Relaxed crystal structures

Rb2Mg2W3O12 (P213), relaxed in r2SCAN:
{"group": "P2_13", "cell": {"a": 10.827}, "sites": [["Rb", "4a", 0.8215, 0.8215, 0.8215], ["Rb", "4a", 0.0476, 0.0476, 0.0476], ["Mg", "4a", 0.3377, 0.3377, 0.3377], ["Mg", "4a", 0.614, 0.614, 0.614], ["W", "12b", 0.1992, 0.3788, 0.0276], ["O", "12b", 0.2922, 0.2696, 0.9475], ["O", "12b", 0.0429, 0.3276, 0.0183], ["O", "12b", 0.2229, 0.5232, 0.9538], ["O", "12b", 0.2468, 0.3964, 0.1827]]}

BeTeO4 (I-4), relaxed in r2SCAN:
{"group": "I-4", "cell": {"a": 4.91, "c": 7.372}, "sites": [["Te", "2a", 0, 0, 0], ["Be", "2c", 0, 0.5, 0.25], ["O", "8g", 0.1576, 0.268, 0.1335]]}

MgWO4·H2O (P-1), relaxed in r2SCAN:
{"group": "P-1", "cell": {"a": 5.342, "b": 5.962, "c": 6.852, "alpha": 77.05, "beta": 76.99, "gamma": 73.25}, "sites": [["Mg", "2i", 0.0986, 0.1588, 0.7946], ["W", "2i", 0.2429, 0.24, 0.2563], ["O", "2i", 0.1409, 0.0854, 0.1007], ["O", "2i", 0.5783, 0.1133, 0.2764], ["O", "2i", 0.2148, 0.5459, 0.1503], ["O", "2i", 0.0386, 0.2309, 0.4987], ["O", "2i", 0.36, 0.3859, 0.7065], ["H", "2i", 0.4968, 0.396, 0.7756], ["H", "2i", 0.305, 0.5419, 0.6261]]}

MgWO4·H2O (Pnma), relaxed in r2SCAN:
{"group": "Pnma", "cell": {"a": 8.304, "b": 6.925, "c": 7.363}, "sites": [["Mg", "4c", 0.1191, 0.25, 0.2684], ["W", "4c", 0.8872, 0.25, 0.8505], ["O", "4c", 0.7061, 0.25, -0.0242], ["O", "4c", 0.0512, 0.25, 1.0045], ["O", "8d", 0.8904, 0.0411, 0.7093], ["O", "4c", 0.368, 0.25, 0.1327], ["H", "8d", 0.3657, 0.1402, 0.0488]]}

MgWO4·H2O (P21/c), relaxed in r2SCAN:
{"group": "P2_1/n", "cell": {"a": 7.423, "b": 8.296, "c": 6.765, "beta": 89.82}, "sites": [["Mg", "4e", 0.2677, 0.1205, 0.2395], ["W", "4e", 0.8652, 0.8904, 0.292], ["O", "4e", 0.9872, 0.7082, 0.3276], ["O", "4e", 0.0104, 0.0607, 0.309], ["O", "4e", 0.777, 0.8874, 0.0513], ["O", "4e", 0.6791, 0.8919, 0.4618], ["O", "4e", 0.1348, 0.3732, 0.2729], ["H", "4e", 0.0352, 0.3714, 0.1766], ["H", "4e", 0.0751, 0.3578, 0.4011]]}

MgWO4·H2O (P-1), relaxed in r2SCAN:
{"group": "P-1", "cell": {"a": 5.673, "b": 5.86, "c": 6.896, "alpha": 100.86, "beta": 95.4, "gamma": 106.33}, "sites": [["Mg", "2i", 0.1389, 0.2097, 0.1942], ["W", "2i", 0.2471, 0.3799, 0.7513], ["O", "2i", 0.1182, 0.1381, 0.8751], ["O", "2i", 0.143, 0.6359, 0.8302], ["O", "2i", 0.1495, 0.2709, 0.4939], ["O", "2i", 0.4077, 0.0296, 0.2151], ["O", "2i", 0.4205, 0.5266, 0.2003], ["H", "2i", 0.3646, 0.853, 0.1819], ["H", "2i", 0.4251, 0.9066, 0.814]]}
